Relaxed point defects in NaIrS2 (R-3m)

Each is one defect in a periodic cell, named by the atoms that it adds and removes. Nearby atoms may have rearranged, and its site needn't be the most stable one. Unless it was free, the lattice is the bulk crystal's, which may come from another functional.

One interstitial H atom (HIr12Na12S24, charge +1), loosely relaxed in r2SCAN+rVV10:
49
Lattice="-7.2702 2.0987 -6.1124 -1.8175 -7.3455 -6.1124 -9.0877 1.0494 6.1124" pbc="T T T"
Na -9.087 -5.247 -12.204
Ir -9.085 -3.152 -9.128
S -5.439 -5.249 -7.987
S -10.914 -2.088 -7.983
S -7.263 -2.092 -7.988
S -9.089 -5.252 -7.947
Na -14.543 -4.198 -6.088
Na -10.963 -4.157 -6.139
Na -7.204 -4.161 -6.138
Na -3.634 -4.204 -6.108
Na -12.715 -1.047 -6.107
Na -9.075 -1.001 -6.146
Na -5.454 -1.047 -6.108
H -9.103 -5.273 -4.777
S -7.158 -6.353 -4.252
S -9.079 -3.029 -4.257
S -3.617 -6.295 -4.186
S -16.364 -3.153 -4.191
S -12.724 -3.138 -4.219
S -5.444 -3.148 -4.214
S -10.895 0.004 -4.19
S -7.257 0.013 -4.187
Ir -9.083 -5.247 -3.249
Ir -12.731 -5.25 -3.062
Ir -10.903 -2.088 -3.05
Ir -3.635 -2.103 -3.051
Ir -5.439 -5.253 -3.041
Ir -14.544 -2.106 -3.043
Ir -7.265 -2.089 -3.045
Ir -12.711 1.042 -3.048
Ir -9.084 1.048 -3.025
Ir -5.45 1.052 -3.018
S -10.863 -4.232 -1.96
S -7.322 -4.229 -1.95
S -14.548 2.149 -1.959
S -12.737 -1.061 -1.878
S -9.092 -1.056 -1.868
S -5.445 -1.065 -1.875
S -1.819 -1.053 -1.897
S -10.91 2.091 -1.865
Na -9.091 -3.155 0.027
Na -7.26 -0.087 -0.032
Na -10.96 -0.038 -0.022
Na -3.589 -0.019 -0.036
S -9.182 0.992 1.846
S -10.903 -2.12 1.906
S -7.26 -2.11 1.895
S -12.737 1.057 1.906
Ir -9.092 -1.059 3.051

One interstitial H atom (HIr12Na12S24, charge -1), relaxed in r2SCAN+rVV10:
49
Lattice="-7.2702 2.0987 -6.1124 -1.8175 -7.3455 -6.1124 -9.0877 1.0494 6.1124" pbc="T T T"
Ir -9.126 -3.154 -9.177
S -9.124 -5.319 -8.103
S -5.489 -5.222 -8.004
S -10.915 -2.085 -7.955
S -7.307 -2.107 -8.016
Na -10.924 -4.232 -6.195
Na -7.312 -4.189 -6.146
Na -3.644 -4.227 -6.124
Na -14.686 -4.134 -6.03
Na -9.061 -0.972 -5.982
Na -7.349 2.042 -5.971
S -6.726 -0.309 -4.584
S -12.734 -3.155 -4.251
S -9.082 -3.15 -4.279
S -7.299 -6.27 -4.18
S -3.754 -6.23 -4.166
S -5.42 -3.186 -4.221
S -16.398 -3.119 -4.241
S -11.006 0.087 -4.216
H -8.285 0.606 -4.123
Ir -9.124 -5.222 -3.059
Ir -14.564 -2.092 -3.085
Ir -10.907 -2.076 -3.124
Ir -7.246 -2.097 -3.126
Ir -5.427 1.028 -3.126
Ir -12.732 -5.233 -3.043
Ir -5.505 -5.208 -2.99
Ir -3.634 -2.098 -3.043
Ir -12.805 1.072 -3.026
Ir -9.266 1.158 -3.022
S -12.695 -1.094 -1.957
S -9.059 -0.998 -2.013
S -10.917 -4.153 -1.896
S -5.461 -1.042 -1.914
S -1.832 -1.036 -1.858
S -14.631 2.146 -1.868
S -7.36 -4.129 -1.845
S -11.171 2.199 -1.666
Na -14.305 -0.104 -0.291
Na -10.849 0.005 -0.082
Na -5.471 -3.15 -0.006
Na -9.137 -3.078 -0.029
Na -7.288 0.012 -0.03
Na -3.67 0.04 0.001
S -10.931 -2.095 1.891
S -7.307 -2.078 1.871
S -12.661 1.031 1.884
S -9.111 1.061 1.888
Ir -9.123 -1.042 3.056

One interstitial H atom (HIr12Na12S24, atomic moments summing to 0.8 μB), loosely relaxed in r2SCAN+rVV10:
49
Lattice="-7.2702 2.0987 -6.1124 -1.8175 -7.3455 -6.1124 -9.0877 1.0494 6.1124" pbc="T T T"
Ir -9.116 -3.15 -9.176
S -9.117 -5.291 -8.066
S -5.491 -5.229 -8.004
S -10.922 -2.094 -7.974
S -7.304 -2.105 -8.013
Na -1.859 -7.305 -6.068
Na -14.628 -4.152 -6.071
Na -10.92 -4.216 -6.146
Na -7.31 -4.188 -6.138
Na -3.642 -4.206 -6.121
Na -9.12 -1.043 -6.084
S -6.878 -0.214 -4.475
S -9.09 -3.141 -4.261
H -8.277 0.582 -4.274
S -7.301 -6.271 -4.193
S -3.723 -6.244 -4.182
S -5.434 -3.172 -4.222
S -16.382 -3.129 -4.237
S -12.739 -3.149 -4.239
S -10.982 0.063 -4.221
Ir -9.12 -5.223 -3.056
Ir -14.562 -2.089 -3.071
Ir -10.915 -2.077 -3.102
Ir -7.256 -2.093 -3.106
Ir -5.44 1.036 -3.102
Ir -12.737 -5.234 -3.044
Ir -5.504 -5.217 -3.007
Ir -3.642 -2.099 -3.045
Ir -12.787 1.075 -3.028
Ir -9.221 1.127 -3.005
S -9.077 -1.016 -1.972
S -10.924 -4.156 -1.899
S -7.343 -4.14 -1.861
S -12.712 -1.073 -1.929
S -5.461 -1.046 -1.897
S -1.832 -1.042 -1.868
S -14.609 2.137 -1.872
S -11.064 2.159 -1.788
Na -14.385 -0.083 -0.222
Na -5.478 -3.151 0.001
Na -9.123 -3.098 -0.006
Na -10.872 -0.005 -0.037
Na -7.284 0.004 -0.008
Na -3.664 0.029 -0.002
S -10.926 -2.092 1.896
S -7.296 -2.082 1.885
S -12.684 1.04 1.885
S -9.109 1.062 1.898
Ir -9.116 -1.043 3.059
